Relaxed structures from a DFT study of interstitial O in amorphous In-Ga oxide (In:Ga = 1:2)

They can include metastable forms and reference structures, such as a clean host or a free molecule. Learned potentials proposed many of the starting structures, and made any amorphous part.

A periodic cell (Ga48In24O109), relaxed in r2SCAN:
181
Lattice="13.0972 0 0 0 13.0972 0 0 0 13.0972" pbc="T T T"
O 10.625 9.392 0.049
O 0.746 6.057 0.207
In 4.835 9.99 0.249
Ga 10.36 11.219 0.229
O 8.471 10.988 0.356
Ga 13.095 1.903 0.528
O 3.048 8.894 0.484
O 0.687 10.528 0.619
O 11.262 12.787 0.62
In 4.557 0.19 0.788
Ga 2.769 3.415 0.811
O 3.49 5.393 0.918
Ga 8.433 6.074 0.98
O 5.849 11.65 0.986
O 6.696 5.767 1.136
O 6.333 1.462 1.265
O 12.716 8.187 1.279
O 3.253 1.679 1.436
Ga 11.093 4.201 1.391
O 0.734 0.541 1.474
O 11.59 2.453 1.527
O 9.075 7.777 1.659
O 9.336 4.642 1.78
In 10.076 1.033 1.867
Ga 7.335 11.135 1.858
Ga 0.031 6.513 1.965
In 12.839 11.856 2.036
O 5.66 8.928 2.061
O 7.078 9.267 2.106
In 1.637 9.125 2.157
In 10.958 8.752 2.325
O 10.921 10.86 2.285
O 3.324 12.236 2.353
O 12.483 4.855 2.483
Ga 2.197 0.604 2.581
O 2.333 3.905 2.637
Ga 2.958 5.658 2.691
O 1.684 7.003 2.655
Ga 6.765 2.04 2.909
O 8.565 1.643 3.207
Ga 8.194 8.21 3.341
O 8.256 11.928 3.267
O 6.734 3.791 3.41
O 3.327 9.442 3.366
O 0.487 10.277 3.442
Ga 8.409 4.607 3.454
O 11.726 7.176 3.453
O 10.923 0.146 3.595
O 4.407 6.173 3.676
Ga 3.899 11.149 3.727
O 8.28 6.38 3.8
In 4.883 8.176 3.922
Ga 10.08 11.515 3.864
O 0.467 12.821 3.896
O 9.573 9.37 3.98
O 5.695 11.042 3.953
O 5.875 0.891 4.09
O 2.631 1.231 4.248
Ga 13.011 4.421 4.211
O 0.315 2.632 4.294
Ga 2.235 3.094 4.38
Ga 6.807 12.342 4.452
Ga 12.402 1.065 4.642
O 9.617 3.898 4.571
O 6.906 8.175 4.736
Ga 9.222 2.093 4.875
O 4.057 3.176 4.884
In 5.405 4.703 4.887
O 1.618 4.867 4.92
Ga 1.04 11.343 4.864
Ga 4.288 1.348 5.022
Ga 11.236 6.809 5.168
O 2.877 11.582 5.246
O 10.969 2.042 5.46
O 11.922 5.114 5.524
Ga 7.906 6.654 5.706
O 10.652 11.368 5.664
O 7.157 5.004 5.938
O 4.783 9 5.869
O 9.633 7.207 6.006
O 2.031 7.92 6.071
O 7.337 12.63 6.131
Ga 10.844 3.753 6.247
O 11.942 8.21 6.187
In 10.013 9.361 6.194
O 8.045 2.092 6.255
O 12.869 0.424 6.395
O 4.506 5.821 6.425
O 4.587 0.317 6.534
Ga 6.525 9.121 6.458
O 8.067 10.133 6.499
O 0.563 10.573 6.458
In 2.471 5.872 6.555
Ga 0.491 8.755 6.595
Ga 6.506 1.07 6.897
O 2.314 2.375 6.99
O 5.774 2.783 6.991
Ga 3.429 8.773 7.016
Ga 3.365 12.065 7.027
Ga 11.399 12.493 6.979
Ga 7.592 3.691 7.303
O 9.447 4.418 7.257
O 7.152 7.539 7.278
Ga 1.087 1.172 7.561
Ga 7.458 11.498 7.691
O 10.396 0.714 7.787
O 11.901 3.281 7.83
O 3.293 10.375 7.935
O 1.897 12.665 7.936
In 4.015 2.785 8.113
O 6.12 10.21 8.123
O 1.451 5.162 8.223
In 5.537 6.228 8.265
O 3.551 7.463 8.316
O 10.099 9.154 8.297
O 11.689 5.935 8.4
O 6.695 0.069 8.466
O 0.642 8.726 8.521
O 11.938 11.592 8.493
Ga 12.88 4.58 8.712
O 7.242 5.038 8.726
Ga 9.885 5.374 8.711
In 0.812 10.984 8.668
Ga 11.509 1.757 8.861
O 7.917 2.628 8.925
O 4.235 4.714 8.988
O 8.757 11.718 9.044
In 8.205 8.313 9.092
In 8.738 0.781 9.17
O 0.204 1.441 9.206
In 11.653 7.868 9.186
Ga 4.822 10.557 9.451
O 4.072 12.309 9.529
O 4.886 1.842 9.718
Ga 2.592 4.88 9.743
O 9.654 6.935 9.688
O 6.42 7.5 9.76
In 2.269 8.114 9.839
In 10.496 10.733 9.764
Ga 5.699 0.157 10.174
O 2.439 3.103 10.157
Ga 7.766 3.975 10.159
O 10.389 1.512 10.295
O 9.612 4.464 10.352
O 13.04 4.031 10.502
O 4.077 9.204 10.543
O 11.936 9.458 10.502
O 1.537 11.143 10.637
O 6.008 11.363 10.72
O 1.958 6.211 10.784
O 8.723 9.549 10.799
Ga 0.862 2.22 10.87
Ga 2.848 12.413 10.912
O 7.549 0.458 10.968
Ga 3.836 2.153 11.216
O 11.931 6.726 11.21
Ga 5.449 8.032 11.151
In 7.947 11.477 11.28
O 2.318 0.977 11.416
Ga 10.225 5.859 11.443
O 10.157 11.984 11.526
O 1.365 8.595 11.686
O 6.969 3.739 11.791
O 4.551 6.611 11.833
Ga 10.738 0.741 11.946
O 12.522 1.418 11.946
O 5.107 0.827 11.98
Ga 12.973 5.189 11.955
In 12.422 8.564 12.312
O 8.884 6.659 12.386
O 6.407 8.951 12.424
Ga 1.923 10.273 12.37
In 7.229 1.785 12.529
O 4.076 3.432 12.519
O 3.411 11.465 12.505
In 2.627 6.893 12.747
O 11.277 4.854 12.794
In 8.533 8.737 12.771
In 5.426 4.999 12.873
O 1.131 3.209 12.961
O 9.286 1.387 13.058

A periodic cell (Ga48In24O109), relaxed in HSE06:
181
Lattice="13.0972 0 0 0 13.0972 0 0 0 13.0972" pbc="T T T"
O 10.626 9.411 0.057
O 0.75 6.046 0.193
Ga 10.361 11.231 0.22
In 4.835 9.966 0.279
O 8.474 10.996 0.341
Ga -0.001 1.887 0.545
O 3.055 8.866 0.477
O 0.708 10.519 0.625
O 11.265 12.782 0.637
In 4.604 0.192 0.786
Ga 2.785 3.412 0.798
O 3.49 5.395 0.898
Ga 8.432 6.092 0.994
O 5.841 11.626 1.01
O 6.707 5.731 1.113
O 6.363 1.452 1.255
O 12.698 8.177 1.262
O 3.289 1.675 1.409
Ga 11.089 4.209 1.391
O 0.734 0.538 1.516
O 11.586 2.461 1.517
O 9.069 7.796 1.658
O 9.341 4.663 1.79
Ga 7.353 11.139 1.844
In 10.084 1.041 1.869
Ga 0.033 6.516 1.952
In 12.86 11.837 2.042
O 5.703 8.919 2.072
In 1.657 9.111 2.147
O 7.079 9.288 2.141
In 10.958 8.765 2.323
O 10.944 10.87 2.315
O 3.35 12.243 2.343
Ga 2.245 0.617 2.542
O 12.472 4.871 2.487
O 2.36 3.913 2.622
O 1.686 6.999 2.635
Ga 2.974 5.668 2.666
Ga 6.766 2.041 2.905
O 8.568 1.671 3.188
O 3.35 9.435 3.339
O 8.24 11.924 3.27
O 6.721 3.789 3.409
O 11.733 7.202 3.449
Ga 8.206 8.219 3.353
O 0.529 10.271 3.42
Ga 8.392 4.608 3.453
O 10.851 0.186 3.634
O 4.404 6.184 3.677
Ga 3.886 11.146 3.723
O 8.25 6.381 3.784
In 4.899 8.182 3.921
Ga 10.079 11.533 3.875
O 0.375 12.786 3.936
O 9.579 9.377 3.978
O 5.665 11.04 4.005
O 5.868 0.891 4.078
O 2.625 1.233 4.219
Ga 12.999 4.418 4.213
O 0.311 2.634 4.28
Ga 2.232 3.097 4.346
Ga 6.789 12.34 4.451
O 9.597 3.905 4.575
Ga 12.393 1.075 4.669
O 6.913 8.18 4.742
Ga 9.232 2.093 4.861
O 4.047 3.17 4.875
In 5.386 4.702 4.881
O 1.605 4.852 4.919
Ga 1.017 11.328 4.864
Ga 4.278 1.347 5.02
Ga 11.239 6.828 5.156
O 2.851 11.578 5.226
O 10.97 2.075 5.47
O 11.905 5.124 5.51
Ga 7.898 6.655 5.7
O 10.652 11.365 5.675
O 7.134 5.012 5.926
O 4.787 8.951 5.876
O 9.625 7.227 5.964
O 2.014 7.901 6.106
O 7.336 12.625 6.125
O 8.045 2.097 6.234
Ga 10.821 3.778 6.247
O 11.936 8.21 6.198
In 10.006 9.363 6.197
O 12.857 0.455 6.432
O 4.478 5.784 6.436
O 4.585 0.291 6.505
In 2.454 5.853 6.547
Ga 6.528 9.117 6.465
O 8.07 10.127 6.515
O 0.561 10.559 6.461
Ga 0.482 8.749 6.622
Ga 6.521 1.064 6.887
O 2.345 2.349 7.034
O 5.774 2.761 6.986
Ga 3.429 8.758 7.018
Ga 3.354 12.053 6.999
Ga 11.405 12.489 6.989
Ga 7.585 3.694 7.286
O 9.43 4.461 7.251
O 7.155 7.536 7.282
Ga 1.102 1.164 7.59
Ga 7.459 11.5 7.691
O 10.402 0.704 7.8
O 11.854 3.313 7.86
O 3.307 10.374 7.91
O 1.895 12.644 7.927
In 4.041 2.79 8.123
O 6.116 10.222 8.107
O 1.448 5.14 8.216
In 5.519 6.225 8.264
O 3.56 7.466 8.325
O 10.092 9.147 8.302
O 11.7 5.949 8.429
O 6.708 0.076 8.461
O 0.644 8.74 8.541
O 11.943 11.58 8.498
Ga 12.88 4.58 8.726
O 7.19 5.009 8.716
Ga 9.909 5.363 8.72
In 0.813 10.986 8.672
Ga 11.51 1.761 8.858
O 7.946 2.63 8.903
O 4.224 4.709 8.99
O 8.761 11.723 9.046
In 8.205 8.299 9.094
In 8.745 0.785 9.173
O 0.205 1.475 9.214
In 11.633 7.873 9.201
Ga 4.827 10.562 9.441
O 4.074 12.301 9.544
O 4.882 1.836 9.725
Ga 2.584 4.876 9.74
O 9.647 6.928 9.684
O 6.418 7.502 9.752
In 2.279 8.125 9.837
In 10.493 10.734 9.756
Ga 7.755 3.965 10.138
Ga 5.702 0.154 10.17
O 2.438 3.117 10.205
O 10.396 1.507 10.294
O 9.593 4.477 10.355
O 13.049 4.053 10.518
O 4.087 9.201 10.522
O 11.906 9.45 10.511
O 1.54 11.142 10.634
O 6.032 11.368 10.692
O 1.985 6.234 10.764
O 8.715 9.55 10.796
Ga 0.871 2.225 10.898
Ga 2.859 12.4 10.926
O 7.557 0.461 10.968
Ga 5.454 8.037 11.147
Ga 3.84 2.145 11.225
O 11.904 6.742 11.226
In 7.958 11.483 11.256
O 2.329 0.966 11.41
Ga 10.2 5.868 11.449
O 10.166 11.986 11.522
O 1.359 8.597 11.681
O 6.972 3.719 11.772
O 4.567 6.616 11.84
Ga 10.741 0.746 11.945
O 5.114 0.814 11.978
O 12.525 1.413 11.961
Ga 12.936 5.218 11.951
In 12.418 8.577 12.312
O 8.882 6.681 12.4
O 6.402 8.952 12.431
Ga 1.926 10.263 12.364
In 7.252 1.786 12.524
O 4.103 3.425 12.525
O 3.42 11.428 12.5
In 2.63 6.882 12.727
O 11.26 4.863 12.795
In 8.538 8.751 12.764
In 5.434 4.998 12.854
O 1.15 3.167 12.977
O 9.296 1.378 13.062

A periodic cell (Ga48In24O109, charge -1, net moment 1 μB), relaxed in r2SCAN:
181
Lattice="13.0972 0 0 0 13.0972 0 0 0 13.0972" pbc="T T T"
O 10.58 9.409 0.06
O 0.775 6.075 0.189
O 3.125 8.989 0.329
O 8.311 10.813 0.382
Ga 10.189 11.194 0.376
Ga 13.094 1.866 0.523
O 0.668 10.534 0.629
O 11.148 12.772 0.623
In 4.511 0.166 0.845
Ga 2.741 3.404 0.857
O 3.517 5.482 0.882
O 5.717 11.524 0.924
Ga 8.462 6.035 0.991
O 6.728 5.705 1.165
O 12.629 8.175 1.243
O 6.292 1.415 1.308
Ga 11.173 4.228 1.355
O 0.693 0.504 1.491
O 3.173 1.662 1.459
O 11.607 2.474 1.507
O 9.068 7.732 1.642
O 9.402 4.599 1.801
In 10.054 1.099 1.858
Ga 0.075 6.581 1.968
In 1.823 9.233 2.084
Ga 7 10.834 2.054
In 12.768 11.861 2.095
In 10.945 8.747 2.385
O 6.774 9.004 2.415
O 10.877 10.863 2.376
O 3.308 12.269 2.395
O 12.537 4.898 2.472
Ga 3.044 5.781 2.641
O 1.755 7.117 2.576
Ga 2.138 0.593 2.665
O 2.445 4.012 2.667
Ga 6.777 2.018 2.929
O 8.276 11.825 2.986
O 8.632 1.888 3.182
O 3.609 9.508 3.189
Ga 8.18 8.1 3.316
O 11.194 0.179 3.434
O 6.668 3.799 3.353
Ga 8.401 4.461 3.402
O 0.641 10.303 3.412
O 11.864 7.214 3.526
O 4.526 6.309 3.569
In 5.175 8.296 3.732
Ga 4.066 11.222 3.699
O 5.884 11.236 3.728
O 8.405 6.237 3.821
Ga 10.021 11.782 3.938
O 0.655 12.865 3.932
O 9.587 9.117 4.028
O 5.992 0.957 4.234
O 2.743 1.348 4.242
O 0.369 2.661 4.236
Ga 13.022 4.446 4.215
Ga 2.283 3.18 4.396
Ga 7.16 12.372 4.522
Ga 12.472 1.101 4.578
In 5.443 4.83 4.814
O 6.995 7.962 4.838
Ga 1.178 11.338 4.845
O 9.287 3.763 4.875
Ga 4.379 1.475 5.045
O 4.069 3.317 5.028
O 1.601 4.915 4.968
Ga 9.113 1.644 5.07
O 8.932 12.906 5.079
Ga 11.273 6.809 5.198
O 3.025 11.568 5.234
O 10.92 2.157 5.26
O 11.801 5.033 5.455
O 10.913 11.228 5.577
Ga 8.006 6.537 5.733
O 4.906 9.122 5.764
O 7.206 4.889 5.944
O 9.701 7.11 6.12
O 2.121 7.931 6.056
In 10.027 9.34 6.147
Ga 10.789 3.705 6.315
O 4.595 6.024 6.329
O 11.999 8.151 6.294
O 6.571 12.332 6.266
O 12.78 0.485 6.365
Ga 6.62 9.025 6.432
O 8.073 10.161 6.422
O 0.69 10.557 6.432
O 7.97 1.896 6.483
In 2.564 5.863 6.609
Ga 0.566 8.737 6.568
O 4.34 0.586 6.698
Ga 3.562 8.792 6.922
Ga 11.324 12.47 6.909
Ga 6.334 0.969 7.001
O 2.135 2.49 7.042
Ga 3.386 12.1 7.033
O 5.742 2.753 7.089
O 7.218 7.472 7.316
Ga 7.52 3.565 7.395
O 9.396 4.3 7.362
Ga 1.023 1.169 7.545
O 10.357 0.745 7.703
Ga 7.393 11.436 7.699
O 11.899 3.233 7.819
O 3.491 10.399 7.892
O 1.859 12.651 7.909
In 3.916 2.706 8.083
O 1.359 5.27 8.209
In 5.548 6.211 8.244
O 3.609 7.55 8.308
O 10.058 9.184 8.264
O 6.296 10.008 8.32
O 11.61 5.911 8.386
O 0.652 8.756 8.496
O 11.86 11.633 8.47
O 6.623 0.02 8.589
In 0.705 10.991 8.624
Ga 12.827 4.583 8.689
O 4.048 4.756 8.708
Ga 9.8 5.4 8.719
Ga 11.479 1.697 8.85
O 7.182 4.967 8.754
O 8.726 11.718 9.001
O 7.855 2.582 9.069
In 11.607 7.884 9.099
In 8.14 8.37 9.098
In 8.687 0.745 9.158
O 0.169 1.41 9.216
Ga 4.845 10.51 9.427
O 4.103 12.286 9.554
Ga 2.526 4.916 9.696
O 9.61 6.968 9.681
O 4.798 1.865 9.753
O 6.436 7.385 9.78
In 2.251 8.151 9.802
In 10.431 10.737 9.778
Ga 5.638 0.197 10.245
O 2.401 3.169 10.195
Ga 7.749 3.977 10.232
O 10.367 1.407 10.274
O 9.581 4.486 10.374
O 11.9 9.465 10.446
O 13.004 4.058 10.491
O 4.114 9.18 10.601
O 1.486 11.139 10.552
O 1.921 6.259 10.745
O 8.664 9.55 10.8
Ga 2.744 12.458 10.808
Ga 0.801 2.256 10.863
O 5.9 11.227 10.931
O 7.475 0.398 11.02
O 11.912 6.764 11.169
Ga 5.458 7.87 11.162
Ga 3.767 2.179 11.258
O 2.242 1.009 11.357
Ga 10.214 5.898 11.425
In 7.902 11.456 11.38
O 1.307 8.63 11.644
O 10.06 11.951 11.567
O 4.496 6.452 11.711
O 6.931 3.72 11.849
O 12.476 1.414 11.947
Ga 12.971 5.274 11.916
Ga 10.692 0.688 11.966
O 5.043 0.832 12.019
In 12.358 8.614 12.297
Ga 1.853 10.304 12.338
O 8.852 6.627 12.382
O 3.253 11.597 12.426
O 6.343 8.738 12.508
In 7.189 1.758 12.571
O 4.053 3.412 12.589
In 2.628 6.951 12.706
In 4.86 10.225 12.679
O 11.291 4.908 12.775
In 8.495 8.707 12.787
In 5.411 4.983 12.918
O 9.253 1.431 13.042
O 1.117 3.195 12.994

A periodic cell (Ga48In24O109, charge -1, net moment 1 μB), relaxed in HSE06:
181
Lattice="13.0972 0 0 0 13.0972 0 0 0 13.0972" pbc="T T T"
O 10.568 9.453 0.006
O 0.852 6.003 0.17
O 3.133 9.022 0.309
O 8.294 10.825 0.361
Ga 10.164 11.205 0.356
Ga 13.039 1.773 0.529
O 0.653 10.445 0.64
O 11.11 12.764 0.639
In 4.525 0.129 0.856
Ga 2.691 3.236 0.852
O 3.713 5.808 0.898
O 5.707 11.5 0.939
Ga 8.498 6.07 0.975
O 6.797 5.627 1.145
O 12.458 8.023 1.156
O 6.289 1.406 1.321
Ga 11.177 4.223 1.328
O 0.667 0.426 1.495
O 3.144 1.558 1.471
O 11.584 2.465 1.493
O 9.062 7.77 1.635
O 9.426 4.637 1.8
In 10.041 1.094 1.868
Ga 0.104 6.552 1.906
In 1.902 9.241 2.094
Ga 6.995 10.829 2.07
In 12.758 11.798 2.098
In 10.941 8.711 2.408
O 6.763 9.005 2.435
O 10.896 10.829 2.396
O 3.305 12.211 2.406
O 2.516 4.052 2.544
O 12.521 4.91 2.457
O 1.746 7.139 2.549
Ga 3.095 5.843 2.588
Ga 2.109 0.498 2.686
Ga 6.771 2.018 2.941
O 8.282 11.807 2.99
O 8.629 1.894 3.185
O 3.65 9.483 3.211
Ga 8.345 4.508 3.347
Ga 8.178 8.121 3.32
O 11.187 0.178 3.441
O 6.645 3.795 3.361
O 0.687 10.292 3.394
O 11.895 7.239 3.577
O 4.502 6.309 3.659
Ga 4.081 11.2 3.721
O 5.891 11.251 3.74
O 8.357 6.266 3.8
In 5.196 8.271 3.763
Ga 10.03 11.775 3.942
O 0.643 12.843 3.948
O 9.588 9.122 4.037
O 5.98 0.96 4.238
O 2.734 1.353 4.203
O 0.372 2.66 4.168
Ga 12.997 4.437 4.192
Ga 2.3 3.191 4.254
Ga 7.168 12.384 4.522
Ga 12.468 1.107 4.585
O 9.278 3.83 4.826
Ga 1.18 11.317 4.847
In 5.429 4.806 4.854
O 1.601 4.896 4.88
O 7.007 7.994 4.857
Ga 4.354 1.47 5.048
O 4.049 3.305 4.963
Ga 9.131 1.639 5.059
O 8.937 12.911 5.059
O 10.919 2.184 5.237
Ga 11.292 6.814 5.228
O 3.021 11.555 5.234
O 11.817 5.027 5.462
O 10.899 11.231 5.598
Ga 7.996 6.553 5.73
O 4.904 9.085 5.788
O 7.2 4.908 5.934
O 9.698 7.121 6.099
O 2.113 7.915 6.098
In 10.01 9.343 6.149
Ga 10.822 3.69 6.33
O 6.61 12.35 6.272
O 12.788 0.507 6.379
O 7.964 1.929 6.439
O 4.538 5.924 6.396
O 12 8.128 6.373
O 0.682 10.55 6.429
In 2.51 5.84 6.534
Ga 6.616 9.034 6.461
O 8.071 10.161 6.452
Ga 0.565 8.741 6.599
O 4.347 0.556 6.675
Ga 11.34 12.478 6.918
Ga 6.343 0.977 6.99
Ga 3.565 8.781 6.953
Ga 3.374 12.094 7.028
O 2.175 2.466 7.13
O 5.73 2.75 7.066
O 9.414 4.309 7.333
O 7.211 7.475 7.32
Ga 7.522 3.583 7.369
Ga 1.035 1.162 7.585
O 10.364 0.74 7.723
Ga 7.392 11.448 7.712
O 11.906 3.234 7.843
O 3.5 10.406 7.893
O 1.85 12.629 7.913
In 3.949 2.735 8.121
O 1.402 5.229 8.188
In 5.535 6.206 8.272
O 3.641 7.57 8.346
O 10.045 9.187 8.261
O 6.282 10.038 8.319
O 11.635 5.898 8.409
O 0.681 8.787 8.515
O 11.863 11.63 8.476
O 6.619 0.045 8.591
In 0.699 10.995 8.649
Ga 12.86 4.575 8.7
O 7.183 4.966 8.737
Ga 9.821 5.372 8.719
O 4.123 4.727 8.837
Ga 11.482 1.694 8.869
O 7.862 2.593 9.035
O 8.72 11.741 9.014
In 11.59 7.882 9.071
In 8.156 8.351 9.092
In 8.679 0.76 9.167
O 0.168 1.422 9.244
Ga 4.842 10.529 9.433
O 4.102 12.296 9.585
Ga 2.555 4.931 9.712
O 9.624 6.955 9.651
O 4.791 1.882 9.788
O 6.452 7.402 9.767
In 2.263 8.166 9.803
In 10.42 10.74 9.768
Ga 7.723 3.972 10.214
Ga 5.629 0.221 10.255
O 10.344 1.432 10.276
O 2.396 3.209 10.281
O 9.555 4.497 10.376
O 11.881 9.456 10.412
O 13.011 4.07 10.503
O 4.122 9.197 10.608
O 1.487 11.147 10.572
O 1.907 6.285 10.716
O 8.651 9.564 10.776
Ga 2.744 12.463 10.835
Ga 0.803 2.267 10.91
O 5.902 11.236 10.943
O 7.456 0.415 11.029
Ga 5.463 7.875 11.141
O 11.906 6.78 11.161
Ga 3.764 2.211 11.292
O 2.252 1.018 11.361
Ga 10.218 5.903 11.414
In 7.899 11.47 11.356
O 10.044 11.968 11.549
O 4.505 6.43 11.611
O 1.304 8.629 11.643
O 6.888 3.705 11.819
O 12.444 1.371 11.943
Ga 12.968 5.326 11.888
Ga 10.651 0.695 11.961
O 5.031 0.858 12.047
In 12.34 8.646 12.271
O 8.884 6.668 12.375
Ga 1.864 10.291 12.351
O 3.254 11.595 12.441
O 6.343 8.728 12.499
In 7.172 1.771 12.584
O 4.011 3.457 12.663
In 2.652 6.98 12.661
In 4.873 10.225 12.666
O 11.302 4.917 12.757
In 8.502 8.735 12.762
In 5.405 5.036 12.917
O 1.091 3.073 13.004
O 9.23 1.429 13.056

A periodic cell (Ga48In24O109, charge -2), relaxed in r2SCAN:
181
Lattice="13.0972 0 0 0 13.0972 0 0 0 13.0972" pbc="T T T"
O 10.573 9.392 0.066
O 0.755 6.089 0.187
O 3.121 8.991 0.337
O 8.307 10.806 0.374
Ga 10.186 11.181 0.38
Ga 13.095 1.875 0.523
O 0.678 10.546 0.646
O 11.151 12.76 0.604
In 4.502 0.167 0.841
Ga 2.74 3.411 0.851
O 3.497 5.476 0.869
O 5.716 11.526 0.926
Ga 8.44 6.021 1.009
O 6.697 5.727 1.144
O 6.249 1.454 1.297
O 12.636 8.19 1.259
O 3.155 1.663 1.443
Ga 11.154 4.23 1.37
O 0.692 0.508 1.485
O 11.602 2.477 1.496
O 9.046 7.727 1.65
In 10.065 1.087 1.842
O 9.391 4.61 1.812
Ga 0.063 6.583 1.98
In 1.814 9.244 2.096
Ga 6.988 10.832 2.068
In 12.756 11.877 2.112
In 10.928 8.745 2.386
O 6.757 9.004 2.423
O 10.868 10.857 2.366
O 3.306 12.275 2.396
O 12.544 4.887 2.469
Ga 3.04 5.785 2.633
O 1.75 7.119 2.578
Ga 2.133 0.598 2.668
O 2.462 4.01 2.666
Ga 6.772 2.045 2.917
O 8.28 11.799 2.988
O 8.604 1.819 3.108
O 3.603 9.522 3.199
Ga 8.167 8.099 3.329
O 11.232 0.157 3.401
O 6.697 3.816 3.388
O 0.636 10.315 3.43
Ga 8.458 4.452 3.482
O 4.528 6.318 3.542
O 11.843 7.196 3.511
Ga 4.068 11.238 3.707
O 5.885 11.264 3.732
O 8.375 6.243 3.839
In 5.163 8.303 3.751
Ga 10.021 11.813 3.942
O 0.677 12.88 3.93
O 9.582 9.106 4.031
O 5.988 0.975 4.221
O 2.77 1.36 4.231
O 0.385 2.654 4.235
Ga 13.02 4.433 4.219
Ga 2.29 3.183 4.394
Ga 7.181 12.415 4.507
Ga 12.482 1.09 4.625
O 9.407 3.686 4.777
In 5.435 4.854 4.812
O 6.985 7.981 4.852
Ga 1.18 11.358 4.86
Ga 9.17 1.733 5.002
O 1.603 4.92 4.954
O 8.942 12.966 5.039
Ga 4.394 1.49 5.059
O 4.064 3.335 5.054
Ga 11.269 6.797 5.196
O 3.028 11.585 5.245
O 11.007 1.986 5.404
O 11.83 5.037 5.474
O 10.905 11.237 5.577
Ga 8 6.536 5.747
O 4.901 9.148 5.773
O 7.082 4.983 6.056
O 9.701 7.115 6.117
O 2.113 7.935 6.059
In 10.03 9.341 6.146
Ga 10.729 3.678 6.202
O 4.55 6.092 6.297
O 11.998 8.166 6.255
O 6.6 12.352 6.257
O 12.873 0.376 6.385
O 7.995 1.928 6.444
Ga 6.621 9.049 6.438
O 8.084 10.176 6.431
O 0.709 10.559 6.442
In 2.543 5.862 6.606
Ga 0.56 8.741 6.57
O 4.353 0.586 6.705
Ga 3.562 8.78 6.927
Ga 11.346 12.47 6.913
Ga 6.389 0.991 6.985
Ga 3.401 12.102 7.046
O 2.135 2.474 7.056
O 5.755 2.751 7.084
O 9.388 4.338 7.323
O 7.231 7.507 7.325
Ga 7.542 3.589 7.363
Ga 1.038 1.144 7.569
Ga 7.396 11.449 7.701
O 10.366 0.685 7.764
O 11.846 3.25 7.814
O 3.487 10.393 7.9
O 1.902 12.65 7.974
In 3.929 2.696 8.066
O 1.344 5.258 8.202
In 5.571 6.19 8.187
O 3.6 7.553 8.321
O 10.064 9.171 8.269
O 6.287 10.028 8.31
O 11.619 5.926 8.389
O 0.639 8.749 8.5
O 11.869 11.587 8.463
O 6.636 0.032 8.583
In 0.721 10.987 8.626
Ga 12.809 4.569 8.669
O 4.035 4.757 8.663
Ga 9.817 5.383 8.708
Ga 11.464 1.725 8.844
O 7.181 4.962 8.777
O 7.877 2.579 9.046
O 8.707 11.701 9.036
In 11.605 7.878 9.124
In 8.144 8.351 9.107
In 8.696 0.738 9.178
O 0.156 1.418 9.216
Ga 4.845 10.504 9.43
O 4.119 12.283 9.562
Ga 2.524 4.916 9.677
O 9.608 6.947 9.687
O 4.803 1.873 9.75
O 6.412 7.386 9.757
In 2.246 8.151 9.804
In 10.437 10.729 9.774
Ga 5.644 0.205 10.238
O 2.402 3.176 10.2
Ga 7.758 3.959 10.225
O 10.368 1.432 10.29
O 9.594 4.47 10.368
O 12.999 4.054 10.484
O 11.895 9.456 10.469
O 4.107 9.182 10.609
O 1.493 11.13 10.561
O 1.919 6.255 10.736
O 8.665 9.527 10.807
Ga 2.749 12.453 10.805
Ga 0.795 2.258 10.852
O 5.905 11.209 10.936
O 7.468 0.393 11.025
Ga 5.447 7.862 11.149
O 11.905 6.753 11.181
O 2.239 1.007 11.342
Ga 3.764 2.176 11.251
Ga 10.205 5.884 11.428
In 7.907 11.443 11.368
O 10.063 11.942 11.559
O 4.481 6.45 11.705
O 1.305 8.626 11.652
O 6.936 3.708 11.843
O 12.486 1.411 11.947
Ga 12.962 5.253 11.924
Ga 10.699 0.68 11.96
O 5.032 0.823 12.01
In 12.354 8.593 12.31
Ga 1.854 10.302 12.35
O 8.848 6.61 12.395
O 3.256 11.597 12.429
O 6.333 8.721 12.504
In 7.192 1.752 12.579
O 4.052 3.407 12.582
In 2.615 6.953 12.701
In 4.864 10.221 12.68
O 11.284 4.892 12.779
In 8.483 8.692 12.794
In 5.405 4.978 12.899
O 9.254 1.418 13.027
O 1.111 3.212 12.993
